Relaxed point defects in CrN (Fm-3m)

Each is one defect in a periodic cell, named by the atoms that it adds and removes. Nearby atoms may have rearranged, and its site needn't be the most stable one. Unless it was free, the lattice is the bulk crystal's, which may come from another functional.

One interstitial H atom (Cr12HN12, net moment 0.2 μB), relaxed in r2SCAN with the lattice free:
25
Lattice="-4.2578 4.2313 -4.1732 -2.1475 2.0962 -8.346 0.2092 -8.2815 16.6658" pbc="T T T"
Cr -4.456 4.176 -8.384
Cr -4.17 2.178 -6.268
Cr -2.205 2.034 -4.168
N -4.262 2.069 -4.173
Cr -4.294 4.04 -4.207
N -4.134 0.099 -2.087
Cr -2.044 0.078 -2.074
Cr -4.168 2.198 -2.089
N -2.126 -0.01 -0.007
Cr -4.226 0.05 0.001
N -1.986 -2.001 2.09
N -4.121 0.127 2.092
Cr -4.012 -1.9 2.177
N -4.164 -2.054 4.166
Cr -2.093 -2.11 4.177
N -0.02 -2.122 4.172
Cr -4.173 0.037 4.179
Cr -1.946 -4.079 6.217
N -4.037 -4.038 6.238
Cr -4.056 -1.937 6.242
N -1.971 -4.101 8.309
H -2.571 -4.703 8.895
N -1.894 -6.14 10.397
N -4.004 -4.031 10.4
N 0.1 -6.268 12.501
